Relaxed surfaces of BiAg3Se4 (I-42m)

Miller indices refer to the conventional cell with roughly a = 6.2 Å, c = 11.8 Å. A slab's termination, or an adsorbate's site, needn't be the most stable one. Unless it was free, the lattice is the bulk crystal's, which may come from another functional.

A (103) slab (24 Ag, 8 Bi and 32 Se atoms), relaxed in r2SCAN+rVV10 with the first 22 atoms held:
64
Lattice="6.0714 0 0 0 21.8437 0 0 0 27.8656" pbc="T T F"
Se 4.597 1.237 11.77
Se 1.561 12.159 11.77
Ag 0 3.328 12.257
Ag 3.036 14.25 12.257
Se 4.597 5.419 12.744
Se 1.561 16.341 12.744
Ag 0 7.523 13.095
Ag 3.036 18.445 13.095
Se 4.51 9.555 13.493
Se 1.475 20.477 13.493
Bi 3.036 0.797 13.933
Bi 0 11.718 13.933
Se 1.475 2.96 14.372
Se 4.51 13.882 14.372
Ag 3.036 4.992 14.771
Ag 0 15.914 14.771
Se 1.561 7.096 15.121
Se 4.597 18.018 15.121
Ag 3.036 9.187 15.609
Ag 0 20.109 15.609
Se 4.597 0.356 16.096
Se 1.561 11.278 16.096
Se 5.071 2.025 7.532
Se 4.15 6.319 8.484
Bi 5.426 21.486 8.485
Se 1.41 16.976 8.551
Se 3.751 10.862 8.706
Ag 5.535 4.228 8.962
Se 2.062 12.427 9.031
Se 1.916 21.332 9.2
Ag 3.301 1.776 9.424
Ag 2.894 15.141 9.396
Ag 2.655 18.825 9.779
Ag 5.72 7.657 9.854
Ag 5.719 11.624 10.115
Se 1.566 3.522 10.192
Se 4.998 14.19 10.393
Bi 5.931 16.704 10.708
Bi 2.816 5.869 10.752
Ag 3.727 9.945 11.117
Se 1.621 8.321 11.177
Se 4.731 19.138 11.179
Ag 0.317 21.264 11.281
Ag 3.353 13.094 16.585
Ag 0.691 2.57 16.749
Se 4.657 4.194 16.689
Se 1.696 15.22 16.687
Bi 5.851 6.646 17.113
Bi 2.895 17.655 17.158
Se 1.963 20.168 17.472
Se 4.602 8.993 17.674
Ag 2.683 0.891 17.75
Ag 2.684 4.858 18.012
Ag 5.691 15.533 18.087
Ag 0.265 10.739 18.442
Ag 5.93 19.218 18.47
Se 4.951 13.026 18.666
Se 5.097 0.088 18.835
Ag 2.5 8.287 18.904
Se 0.715 1.653 19.16
Se 4.446 17.383 19.315
Se 1.114 6.196 19.382
Bi 2.391 12.872 19.38
Se 2.035 10.49 20.334

A (103) slab (12 Ag, 4 Bi and 16 Se atoms), relaxed in r2SCAN+rVV10 with the first 12 atoms held:
32
Lattice="6.0714 0 0 -3.0357 10.9218 0 0 0 27.4261" pbc="T T F"
Ag 3.036 10.054 11.419
Se 4.597 1.237 11.77
Ag 0 3.328 12.257
Se -1.475 5.419 12.744
Ag 0 7.523 13.095
Se -1.561 9.555 13.493
Bi 3.036 0.797 13.933
Se 1.475 2.96 14.372
Ag 3.036 4.992 14.771
Se 1.561 7.096 15.121
Ag 3.036 9.187 15.609
Se 4.597 0.356 16.096
Se 4.995 1.809 7.409
Se 4.254 5.94 8.346
Bi 2.321 10.373 8.418
Ag -0.406 3.884 8.922
Ag 3.34 1.54 9.39
Se -1.283 10.322 9.378
Ag -0.544 7.793 9.519
Se 1.667 3.324 10.265
Bi 2.943 5.671 10.63
Se 1.517 7.956 10.997
Se 4.685 4.111 16.629
Ag 0.742 2.597 16.769
Bi -0.247 6.663 17.086
Se -1.116 9.192 17.526
Ag 2.659 0.827 17.712
Ag 2.682 4.79 17.91
Ag 2.813 8.218 18.444
Se 5.092 0.084 18.79
Se 0.734 1.615 19.15
Se 1.302 6.357 19.257

A (001) slab (9 Ag, 3 Bi and 12 Se atoms), relaxed in r2SCAN+rVV10:
24
Lattice="6.0714 0 0 0 6.0714 0 0 0 32.5465" pbc="T T F"
Se 4.392 1.252 8.648
Ag 0 3.036 8.561
Se 1.679 4.82 8.648
Ag 3.036 3.036 10.091
Bi 0 0 10.299
Se 1.588 1.628 11.799
Se 4.484 4.443 11.799
Ag 3.036 0 13.201
Ag 0 3.036 13.294
Se 4.586 1.456 14.712
Se 1.485 4.615 14.712
Ag 0 0 16.273
Bi 3.036 3.036 16.273
Se 1.485 1.456 17.835
Se 4.586 4.615 17.835
Ag 3.036 0 19.346
Ag 0 3.036 19.252
Se 4.484 1.628 20.748
Se 1.588 4.443 20.748
Bi 0 0 22.248
Ag 3.036 3.036 22.456
Se 1.679 1.252 23.898
Se 4.392 4.82 23.898
Ag 0 3.036 23.985

A (211) slab (24 Ag, 8 Bi and 32 Se atoms), relaxed in r2SCAN+rVV10 with the first 22 atoms held:
64
Lattice="11.3359 0 0 0.0909 14.8021 0 0 0 25.0556" pbc="T T F"
Se 6.497 3.67 10.941
Se 6.543 11.071 10.941
Bi 1.626 2.48 11.203
Bi 1.671 9.881 11.203
Se 2.468 5.027 11.542
Se 2.514 12.428 11.542
Ag 8.92 3.716 11.866
Ag 8.965 11.117 11.866
Se 9.796 6.14 12.152
Se 9.841 13.541 12.152
Ag 4.878 4.951 12.528
Ag 4.923 12.352 12.528
Se 5.582 0.026 12.828
Se 5.627 7.427 12.828
Ag 0.836 6.186 13.19
Ag 0.881 13.587 13.19
Se 1.62 1.209 13.589
Se 1.665 8.61 13.589
Bi 8.084 0.02 13.852
Bi 8.13 7.421 13.852
Se 8.926 2.567 14.19
Se 8.972 9.968 14.19
Se 4.622 12.396 7.424
Se 11.228 6.623 7.946
Se 3.883 4.148 8.075
Se 0.548 14.083 8.294
Ag 4.001 10.232 8.445
Bi 6.661 4.613 8.51
Bi 7.056 12.246 8.543
Se 6.997 7.224 8.699
Se 3.474 2.013 8.897
Se 7.295 0.02 8.995
Ag 2.709 12.972 9.018
Ag 10.746 4.533 9.121
Ag 2.04 5.866 9.07
Ag 11.005 11.949 9.189
Ag 9.412 7.144 9.711
Se 3.243 8.217 9.677
Ag 9.83 14.567 9.711
Se 10.457 9.732 10.217
Se 10.432 2.366 10.267
Ag 5.721 8.662 10.441
Ag 5.51 1.262 10.469
Ag 4.189 9.041 14.189
Ag 4.066 1.167 14.542
Se 4.59 3.762 14.932
Se 4.866 11.354 15.032
Ag 7.155 4.112 15.261
Se 0.45 4.682 15.346
Ag 11.214 2.086 15.376
Ag 11.262 9.524 15.435
Ag 7.451 11.622 15.381
Se 0.708 12.098 15.354
Ag 5.649 7.383 16.175
Se 3.074 7.199 16.264
Se 8.255 13.865 16.329
Ag 10.798 14.198 16.333
Se 8.025 6.357 16.36
Ag 10.68 6.85 16.408
Bi 2.722 4.503 16.703
Bi 2.948 12.123 16.743
Se 3.281 0.053 16.841
Se 1.148 0.934 17.397
Se 1.272 8.288 17.422

A (312) slab (18 Ag, 6 Bi and 24 Se atoms), relaxed in r2SCAN+rVV10 with the first 20 atoms held:
48
Lattice="7.4012 0 0 -2.5599 16.4133 0 0 0 25.4887" pbc="T T F"
Se 6.182 2.661 10.895
Se -0.131 6.722 10.941
Se 2.36 14.844 10.889
Se 1.202 10.804 10.999
Bi 4.911 0.735 12.303
Ag 6.121 4.838 12.303
Ag -0.07 8.941 12.303
Ag 1.141 13.045 12.303
Se 4.851 9.617 12.718
Se -1.289 13.848 12.725
Se 2.359 1.496 12.77
Se 3.692 5.577 12.829
Ag 2.421 3.715 14.133
Ag 3.631 7.818 14.133
Bi 4.841 11.922 14.133
Ag -1.35 16.025 14.133
Se -0.06 4.391 14.548
Se 1.202 8.622 14.554
Se 2.289 12.683 14.6
Se 6.182 0.351 14.658
Se 0.512 4.647 7.69
Se -0.577 9.084 7.766
Se 4.625 8.333 8.231
Se 2.641 5.376 8.401
Se -1.8 16.216 8.501
Ag 6.177 6.291 8.607
Ag 0.32 2.358 8.668
Bi -0.184 11.573 8.763
Se 4.751 12 9.43
Ag 0.3 15.562 9.681
Ag 3.478 9.805 10.093
Ag 5.043 14.445 10.377
Bi 2.476 6.922 10.633
Ag 0.839 0.813 10.909
Ag 4.605 5.42 15.331
Ag 5.792 9.068 15.273
Ag 0.638 10.959 15.541
Ag 5.733 2.681 15.822
Ag 2.689 14.738 16.129
Bi 0.645 6.453 16.156
Se 0.11 15.428 16.225
Se -1.582 11.626 16.639
Se 3.329 3.333 16.65
Se 5.592 7.137 16.982
Ag -2.021 14.145 17.041
Bi 2.573 1.081 17.868
Se -0.158 1.475 17.915
Se 3.814 15.728 18.316

A (114) slab (15 Ag, 5 Bi and 20 Se atoms), relaxed in r2SCAN+rVV10 with the first 12 atoms held:
40
Lattice="8.5863 0 0 4.2931 10.4915 0 0 0 26.8387" pbc="T T F"
Se 2.085 2.519 12.164
Se 6.501 2.519 12.164
Ag 6.44 10.418 12.208
Ag 10.733 10.418 12.208
Bi 4.293 3.415 13.441
Ag 8.586 3.415 13.441
Se 4.293 6.119 13.45
Se 8.586 6.019 13.52
Se 6.501 9.496 14.631
Se 10.672 9.496 14.631
Ag 6.44 6.904 14.675
Ag 10.733 6.904 14.675
Se 5.539 9.873 7.135
Se 3.979 2.359 8.355
Ag 5.955 7.887 8.558
Bi 7.75 0.04 8.691
Ag 3.006 0.055 8.851
Se 8.381 2.599 8.932
Se 10.664 6.055 9.606
Ag 5.958 3.105 9.673
Ag 2.15 3.47 9.692
Se 6.402 5.829 9.856
Se 8.619 9.69 10.796
Ag 4.181 6.89 10.883
Bi 8.588 6.945 10.995
Se 4.293 9.512 11.063
Ag 4.315 0.401 15.031
Bi 8.508 0.556 15.249
Se 8.047 3.338 16.084
Se 4.377 2.675 16.184
Ag 5.783 4.751 16.475
Ag 1.909 3.033 16.723
Se 10.725 5.606 16.983
Ag 7.706 9.428 17.236
Se 6.185 7.045 17.431
Ag 3.522 7.808 17.533
Se 12.626 10.403 17.902
Se 1.895 0.833 18.198
Bi 8.593 6.178 18.536
Se 9.734 8.55 18.615

A (102) slab (15 Ag, 5 Bi and 20 Se atoms), relaxed in r2SCAN+rVV10 with the first 8 atoms held:
40
Lattice="6.0714 0 0 0 17.1124 0 0 0 23.1526" pbc="T T F"
Se 1.561 4.196 11.508
Ag 3.036 2.064 11.576
Ag 3.036 6.342 11.576
Se 1.561 8.488 11.645
Ag 3.036 10.62 11.576
Se 1.475 12.691 11.569
Bi 3.036 14.898 11.576
Se 1.475 17.105 11.584
Se 1.464 0.162 7.134
Bi 3.343 2.05 7.057
Se 1.576 4.027 7.086
Se 1.786 13.007 7.211
Se 1.502 8.477 7.49
Ag 2.697 15.229 7.955
Ag 2.511 6.172 8.075
Ag 2.464 10.783 8.055
Ag 0.256 12.825 9.221
Ag 0.189 4.024 9.251
Ag 0.119 0.074 9.355
Se 4.735 14.933 9.426
Se 4.528 2.086 9.487
Se 4.643 6.09 9.495
Se 4.588 10.867 9.464
Bi 5.94 8.472 9.55
Bi 5.94 4.212 13.602
Se 4.588 1.817 13.688
Se 4.643 6.593 13.658
Se 4.528 10.597 13.666
Se 4.735 14.863 13.727
Ag 0.119 12.61 13.797
Ag 0.189 8.66 13.902
Ag 0.256 16.971 13.932
Ag 2.464 1.901 15.098
Ag 2.511 6.512 15.077
Ag 2.697 14.567 15.198
Se 1.502 4.207 15.663
Se 1.786 16.789 15.942
Se 1.464 12.522 16.019
Se 1.576 8.657 16.067
Bi 3.343 10.634 16.096
